Relaxed structures: P63/mmc CuS(0001) on P-6m2 TaN(11-20)

7 cells of CuS(0001) on 6 of TaN(11-20), with [1-540] along [1-103]; the film is strained by +2.2% and +0.4% in the plane and −0.5% along its normal. The learned potential PET-MAD placed the film on the substrate, for up to three pairs of terminations. DFT then relaxed up to 6 Å on each side of the interface, with the rest of the substrate held and the rest of the film rigid, and the same atoms of each slab alone.

The interface (42 Cu, 48 N, 42 S and 48 Ta atoms), relaxed in r2SCAN+rVV10:
180
Lattice="8.6423 5.0758 0 -8.6423 5.0758 0 0 0 40.32" pbc="T T F"
Ta -2.876 2.41 7.116
Ta 0.004 2.41 7.116
Ta 2.885 2.41 7.116
Ta -2.876 7.486 7.116
Ta 0.004 7.486 7.116
Ta 2.885 7.486 7.116
N -1.435 0.935 7.16
N 1.445 0.935 7.16
N -4.316 6.011 7.16
N -1.435 6.011 7.16
N 1.445 6.011 7.16
N 4.326 6.011 7.16
Ta 0.005 0.008 8.441
Ta -5.756 5.084 8.441
Ta -2.876 5.084 8.441
Ta 0.005 5.084 8.441
Ta 2.886 5.084 8.441
Ta 5.767 5.084 8.441
N -4.32 3.382 8.464
N -1.439 3.382 8.464
N 1.442 3.382 8.464
N 4.323 3.382 8.464
N -1.439 8.458 8.464
N 1.442 8.458 8.464
Ta -2.878 2.537 9.957
Ta 0.003 2.537 9.957
Ta 2.884 2.537 9.957
N -7.202 5.919 9.973
N -4.322 5.92 9.973
N -1.441 5.919 9.973
N 1.44 5.92 9.973
N 4.321 5.92 9.973
N 7.201 5.919 9.973
Ta -2.878 7.612 9.957
Ta 0.003 7.612 9.957
Ta 2.884 7.612 9.957
Ta 0.001 0 11.409
N -4.322 3.395 11.414
N -1.441 3.395 11.414
N 1.44 3.395 11.414
N 4.32 3.395 11.414
Ta -5.76 5.076 11.409
Ta -2.879 5.076 11.409
Ta 0.001 5.076 11.409
Ta 2.882 5.076 11.409
Ta 5.763 5.076 11.409
N -1.441 8.47 11.414
N 1.44 8.47 11.414
N -1.442 0.85 12.882
N 1.44 0.852 12.873
Ta -2.881 2.543 12.882
Ta 0 2.54 12.883
Ta 2.882 2.543 12.888
N -4.317 5.935 12.88
N -1.442 5.934 12.883
N 1.441 5.926 12.882
N 4.324 5.925 12.883
Ta -2.88 7.622 12.896
Ta 0 7.615 12.89
Ta 2.882 7.614 12.886
N -4.325 3.391 14.319
N -1.436 3.39 14.317
N 1.437 3.377 14.341
Ta -8.64 5.074 14.342
Ta -5.76 5.083 14.332
Ta -0.001 5.085 14.346
Ta 2.882 5.08 14.349
N 1.443 8.45 14.335
N 4.321 3.382 14.356
Ta -2.88 5.097 14.351
Ta 5.764 5.085 14.358
N -1.439 8.456 14.356
N -1.437 0.849 15.833
N 1.443 0.848 15.796
Ta -2.882 2.594 15.832
Ta -0.016 2.552 15.824
Ta 2.876 2.554 15.832
N 4.335 5.929 15.823
Ta 0.007 7.641 15.845
Ta 2.894 7.648 15.847
N -1.446 5.947 15.862
N 1.439 5.927 15.86
N -4.317 5.958 15.851
Ta -2.883 7.651 15.871
N -4.309 3.524 17.041
N -1.47 3.507 17.04
N 1.411 3.438 17.124
N 1.455 8.541 17.087
N 4.319 3.494 17.173
Ta -5.806 5.008 17.247
N -1.458 8.576 17.163
Ta -2.893 5 17.294
Ta 0.017 4.971 17.26
Ta 2.892 4.992 17.254
Ta 5.773 5.111 17.302
Ta 0.034 10.058 17.273
Cu 1.023 2.024 18.568
S 4.144 6.328 18.816
S -1.205 1.147 18.928
Cu -1.146 7.816 18.946
Cu 3.809 2.794 18.992
S -4.581 5.599 19.25
S -1.297 5.577 19.161
Cu 1.741 5.813 19.503
S 1.851 3.594 20.038
Cu -6.515 4.665 20.004
S 0.879 7.847 20.05
S 5.643 3.391 20.227
Cu -2.935 4.668 20.397
Cu 5.763 5.7 20.484
S 7.707 5.574 22.121
S 4.142 6.243 22.116
S 0.516 7.209 22.09
S 1.698 3.399 22.165
S -5.888 4.913 22.178
S -3.225 7.776 22.208
S -2.033 4.137 22.278
Cu 1.079 1.25 22.721
Cu 0.046 4.967 22.689
Cu -3.781 5.556 22.705
Cu -2.486 1.983 22.776
Cu 2.653 7.791 22.812
Cu 3.728 4.146 22.869
Cu -1.151 8.535 22.868
S 1.287 1.423 25.16
S -2.417 2.148 25.16
Cu 3.355 2.164 25.159
Cu -0.349 2.89 25.159
Cu -4.053 3.615 25.159
S 3.756 4.324 25.16
S 0.052 5.049 25.16
Cu 5.824 5.065 25.159
S -3.652 5.774 25.16
Cu 2.12 5.79 25.159
Cu -1.584 6.515 25.159
S 2.521 7.949 25.16
S -1.183 8.674 25.16
Cu 0.885 9.416 25.159
Cu 1.292 1.435 27.479
Cu -2.412 2.161 27.479
Cu 3.761 4.336 27.479
Cu 0.058 5.061 27.479
Cu -3.646 5.786 27.479
Cu 2.527 7.961 27.479
Cu -1.177 8.687 27.479
S -0.772 0.698 28.152
S 1.697 3.599 28.152
S -2.007 4.324 28.152
S -5.711 5.049 28.152
S 4.166 6.499 28.152
S 0.462 7.224 28.152
S -3.242 7.949 28.152
S -0.777 0.687 30.253
S 1.692 3.587 30.253
S -2.012 4.313 30.253
S -5.716 5.038 30.253
S 4.161 6.488 30.253
S 0.457 7.213 30.253
S -3.247 7.938 30.253
Cu 3.332 2.127 30.975
Cu -0.372 2.852 30.975
Cu -4.076 3.577 30.975
Cu 5.801 5.027 30.975
Cu 2.097 5.752 30.975
Cu -1.607 6.477 30.975
Cu 0.863 9.378 30.975
Cu 1.256 1.385 33.247
Cu -2.447 2.11 33.247
S 3.324 2.126 33.246
S -0.38 2.851 33.246
S -4.083 3.576 33.246
Cu 3.726 4.286 33.247
Cu 0.022 5.011 33.247
S 5.793 5.026 33.246
Cu -3.682 5.736 33.247
S 2.09 5.751 33.246
S -1.614 6.476 33.246
Cu 2.491 7.911 33.247
Cu -1.213 8.636 33.247
S 0.855 9.377 33.246

The strained slab of P63/mmc CuS(0001) alone (42 Cu and 42 S atoms), relaxed in r2SCAN+rVV10:
84
Lattice="8.6423 5.0758 0 -8.6423 5.0758 0 0 0 26.88" pbc="T T F"
Cu 3.275 2.186 6.715
Cu -0.429 2.911 6.715
Cu -4.133 3.637 6.714
Cu 5.744 5.087 6.715
Cu 2.04 5.812 6.715
Cu -1.663 6.537 6.715
Cu 0.806 9.437 6.714
S -0.828 0.753 6.895
S 1.64 3.654 6.895
S -2.063 4.38 6.895
S -5.767 5.104 6.895
S 4.11 6.555 6.896
S 0.406 7.279 6.896
S -3.298 8.004 6.896
S -0.835 0.787 9.067
S 1.634 3.688 9.067
S -2.069 4.413 9.067
S -5.773 5.138 9.067
S 4.104 6.588 9.067
S 0.4 7.313 9.067
S -3.304 8.038 9.067
Cu 1.227 1.528 9.769
Cu -2.477 2.251 9.769
Cu 3.695 4.427 9.769
Cu -0.008 5.153 9.769
Cu -3.711 5.877 9.769
Cu 2.462 8.055 9.769
Cu -1.242 8.779 9.769
S 1.285 1.403 12.057
S -2.419 2.128 12.057
Cu 3.353 2.144 12.056
Cu -0.351 2.869 12.056
Cu -4.055 3.594 12.056
S 3.754 4.303 12.057
S 0.051 5.028 12.057
Cu 5.822 5.045 12.056
S -3.653 5.753 12.057
Cu 2.119 5.77 12.056
Cu -1.585 6.495 12.056
S 2.52 7.929 12.057
S -1.184 8.654 12.057
Cu 0.884 9.395 12.056
Cu 1.291 1.415 14.376
Cu -2.413 2.14 14.376
Cu 3.76 4.316 14.376
Cu 0.056 5.041 14.376
Cu -3.648 5.766 14.376
Cu 2.525 7.941 14.376
Cu -1.179 8.666 14.376
S -0.774 0.678 15.049
S 1.696 3.578 15.049
S -2.008 4.303 15.049
S -5.712 5.029 15.049
S 4.165 6.479 15.049
S 0.461 7.204 15.049
S -3.243 7.929 15.049
S -0.779 0.667 17.15
S 1.69 3.567 17.15
S -2.013 4.292 17.15
S -5.717 5.017 17.15
S 4.16 6.468 17.15
S 0.456 7.193 17.15
S -3.248 7.918 17.15
Cu 3.331 2.106 17.872
Cu -0.373 2.832 17.872
Cu -4.077 3.557 17.872
Cu 5.8 5.007 17.872
Cu 2.096 5.732 17.872
Cu -1.608 6.457 17.872
Cu 0.861 9.358 17.872
Cu 1.255 1.365 20.144
Cu -2.449 2.09 20.144
S 3.323 2.105 20.143
S -0.381 2.83 20.143
S -4.085 3.555 20.143
Cu 3.724 4.265 20.144
Cu 0.021 4.99 20.144
S 5.792 5.006 20.143
Cu -3.683 5.716 20.144
S 2.088 5.731 20.143
S -1.616 6.456 20.143
Cu 2.49 7.891 20.144
Cu -1.214 8.616 20.144
S 0.854 9.356 20.143

The interface (42 Cu, 48 N, 42 S and 48 Ta atoms), relaxed in r2SCAN+rVV10:
180
Lattice="8.6423 5.0758 0 -8.6423 5.0758 0 0 0 40.32" pbc="T T F"
Ta -2.876 2.41 7.211
Ta 0.004 2.41 7.211
Ta 2.885 2.41 7.211
Ta -2.876 7.486 7.211
Ta 0.004 7.486 7.211
Ta 2.885 7.486 7.211
N -1.435 0.935 7.255
N 1.445 0.935 7.255
N -4.316 6.011 7.255
N -1.435 6.011 7.255
N 1.445 6.011 7.255
N 4.326 6.011 7.255
Ta 0.005 0.008 8.536
Ta -5.756 5.084 8.536
Ta -2.876 5.084 8.536
Ta 0.005 5.084 8.536
Ta 2.886 5.084 8.536
Ta 5.767 5.084 8.536
N -4.32 3.382 8.559
N -1.439 3.382 8.559
N 1.442 3.382 8.559
N 4.323 3.382 8.559
N -1.439 8.458 8.559
N 1.442 8.458 8.559
Ta -2.878 2.537 10.052
Ta 0.003 2.537 10.052
Ta 2.884 2.537 10.052
N -7.202 5.919 10.069
N -4.322 5.92 10.069
N -1.441 5.919 10.069
N 1.44 5.92 10.069
N 4.321 5.92 10.069
N 7.201 5.919 10.069
Ta -2.878 7.612 10.052
Ta 0.003 7.612 10.052
Ta 2.884 7.612 10.052
Ta 0.001 0 11.504
N -4.322 3.395 11.509
N -1.441 3.395 11.509
N 1.44 3.395 11.509
N 4.32 3.395 11.509
Ta -5.76 5.076 11.504
Ta -2.879 5.076 11.504
Ta 0.001 5.076 11.504
Ta 2.882 5.076 11.504
Ta 5.763 5.076 11.504
N -1.441 8.47 11.509
N 1.44 8.47 11.509
N 1.443 0.85 12.985
N -1.441 0.853 12.97
Ta -2.882 2.545 12.981
Ta 0 2.538 12.979
Ta 2.88 2.537 12.985
N -4.326 5.922 12.987
N -1.444 5.923 12.974
N 1.443 5.93 12.971
N 4.323 5.931 12.972
Ta -2.884 7.611 12.978
Ta -0.001 7.616 12.971
Ta 2.881 7.622 12.988
Ta -0.004 0.002 14.435
N -4.325 3.388 14.45
N -1.446 3.378 14.435
N 1.442 3.384 14.429
N 4.317 3.38 14.43
Ta 0.003 5.076 14.428
Ta 2.884 5.083 14.438
Ta 5.76 5.08 14.435
N -1.443 8.45 14.416
N 1.44 8.461 14.424
Ta -5.766 5.089 14.474
Ta -2.883 5.083 14.459
Ta -2.88 2.55 15.916
Ta -0.005 2.56 15.925
Ta 2.876 2.556 15.946
N -1.429 5.912 15.937
N 1.454 5.929 15.924
N 4.343 5.928 15.896
N 7.186 5.923 15.895
Ta -2.888 7.623 15.922
Ta 0.005 7.625 15.895
N 1.43 0.856 15.973
N -4.33 5.931 15.988
Ta 2.87 7.643 15.963
N 1.377 8.588 17.145
N -4.333 3.532 17.194
N -1.42 3.493 17.201
N 1.41 3.488 17.192
N 4.35 3.494 17.184
N -1.456 8.486 17.153
Ta 0.051 5.003 17.348
Ta -2.864 5.005 17.409
Ta 2.923 4.992 17.369
Ta 5.77 5.03 17.392
Ta -0.061 10.037 17.353
Ta -5.8 5.017 17.5
Cu -1.052 2.119 18.55
Cu 3.91 7.209 18.534
Cu 2.774 2.404 18.735
Cu -2.281 7.327 18.656
S 0.885 1.164 19.242
S -4.142 6.04 19.293
Cu 1.524 6.384 19.338
S -0.718 5.731 19.511
S -2.865 2.378 19.8
S 6.659 4.167 19.781
S 2.746 4.392 19.832
S 2.355 8.429 19.83
Cu 4.711 5.443 19.936
Cu 0.243 9.2 20.085
Cu -0.568 5.243 21.896
Cu -3.02 2.296 22.008
Cu 3.215 4.524 22.049
Cu -4.206 5.938 21.975
Cu 1.926 8.136 22.003
Cu -1.738 8.853 22.028
Cu 0.712 1.606 22.203
S -1.367 0.872 22.645
S 4.817 3.024 22.612
S 1.09 3.789 22.608
S -2.599 4.464 22.603
S -6.278 5.224 22.623
S 3.567 6.674 22.645
S -0.121 7.392 22.61
S -1.368 0.877 24.736
S 4.805 3.053 24.736
S 1.102 3.778 24.736
S -2.602 4.503 24.736
S -6.306 5.228 24.736
S 3.571 6.678 24.736
S -0.133 7.403 24.736
Cu 2.74 2.318 25.412
Cu -0.964 3.043 25.412
Cu -4.668 3.768 25.412
Cu 5.209 5.218 25.412
Cu 1.505 5.943 25.412
Cu -2.199 6.668 25.412
Cu 0.271 9.569 25.412
Cu 0.677 1.587 27.731
Cu -3.027 2.312 27.731
S 2.746 2.329 27.731
S -0.958 3.054 27.731
S -4.662 3.779 27.731
Cu 3.147 4.488 27.731
Cu -0.557 5.213 27.731
S 5.215 5.23 27.731
Cu -4.261 5.938 27.731
S 1.511 5.955 27.731
S -2.193 6.68 27.731
Cu 1.912 8.113 27.731
Cu -1.792 8.838 27.731
S 0.276 9.58 27.731
Cu 2.72 2.314 30.035
Cu -0.984 3.039 30.035
Cu -4.687 3.764 30.035
Cu 5.19 5.215 30.035
Cu 1.486 5.94 30.035
Cu -2.218 6.665 30.035
Cu 0.251 9.565 30.035
S -1.384 0.88 30.704
S 4.79 3.055 30.704
S 1.086 3.78 30.704
S -2.618 4.505 30.704
S -6.322 5.231 30.704
S 3.555 6.681 30.704
S -0.149 7.406 30.704
S -1.381 0.879 32.89
S 4.792 3.054 32.89
S 1.088 3.779 32.89
S -2.616 4.505 32.89
S -6.32 5.23 32.89
S 3.557 6.68 32.89
S -0.147 7.405 32.89
Cu 0.687 1.621 33.054
Cu -3.017 2.346 33.054
Cu 3.156 4.521 33.054
Cu -0.548 5.246 33.054
Cu -4.251 5.971 33.054
Cu 1.922 8.147 33.054
Cu -1.782 8.872 33.054

The strained slab of P63/mmc CuS(0001) alone (42 Cu and 42 S atoms), relaxed in r2SCAN+rVV10:
84
Lattice="8.6423 5.0758 0 -8.6423 5.0758 0 0 0 26.88" pbc="T T F"
S 0.67 1.48 6.707
S -3.034 2.205 6.707
Cu 2.741 2.221 6.743
Cu -0.963 2.946 6.743
Cu -4.667 3.671 6.743
S 3.139 4.38 6.707
S -0.565 5.106 6.707
Cu 5.21 5.122 6.743
S -4.269 5.83 6.707
Cu 1.506 5.846 6.743
Cu -2.198 6.572 6.743
S 1.904 8.005 6.707
S -1.8 8.731 6.707
Cu 0.272 9.472 6.743
Cu 0.676 1.465 8.979
Cu -3.028 2.19 8.979
Cu 3.145 4.366 8.979
Cu -0.558 5.091 8.979
Cu -4.263 5.816 8.979
Cu 1.91 7.992 8.979
Cu -1.794 8.716 8.979
S 4.782 2.896 9.733
S 1.079 3.621 9.733
S -2.625 4.346 9.733
S -6.329 5.071 9.733
S 7.252 5.796 9.733
S 3.548 6.521 9.733
S -0.156 7.246 9.733
S 4.78 2.906 11.828
S 1.076 3.631 11.828
S -2.628 4.356 11.828
S -6.332 5.082 11.828
S 7.249 5.807 11.828
S 3.545 6.532 11.828
S -0.159 7.257 11.828
Cu 2.714 2.171 12.505
Cu -0.99 2.897 12.505
Cu -4.694 3.622 12.505
Cu 5.183 5.072 12.505
Cu 1.48 5.797 12.505
Cu -2.224 6.522 12.505
Cu 0.245 9.423 12.505
Cu 0.652 1.441 14.824
Cu -3.052 2.166 14.824
S 2.72 2.183 14.823
S -0.984 2.908 14.823
S -4.688 3.633 14.823
Cu 3.121 4.341 14.824
Cu -0.583 5.066 14.824
S 5.189 5.083 14.823
Cu -4.287 5.792 14.824
S 1.485 5.808 14.823
S -2.218 6.533 14.823
Cu 1.886 7.967 14.824
Cu -1.818 8.692 14.824
S 0.251 9.434 14.823
Cu 2.695 2.168 17.128
Cu -1.009 2.893 17.128
Cu -4.713 3.618 17.128
Cu 5.164 5.068 17.128
Cu 1.46 5.793 17.128
Cu -2.244 6.518 17.128
Cu 0.225 9.419 17.128
S 4.764 2.909 17.796
S 1.06 3.634 17.796
S -2.644 4.359 17.796
S -6.348 5.084 17.796
S 7.233 5.809 17.796
S 3.529 6.534 17.796
S -0.175 7.259 17.796
S 4.766 2.908 19.983
S 1.062 3.633 19.983
S -2.641 4.358 19.983
S -6.345 5.083 19.983
S 7.235 5.808 19.983
S 3.531 6.533 19.983
S -0.172 7.258 19.983
Cu 0.661 1.474 20.147
Cu -3.042 2.199 20.147
Cu 3.131 4.375 20.147
Cu -0.573 5.1 20.147
Cu -4.277 5.825 20.147
Cu 1.896 8 20.147
Cu -1.808 8.725 20.147
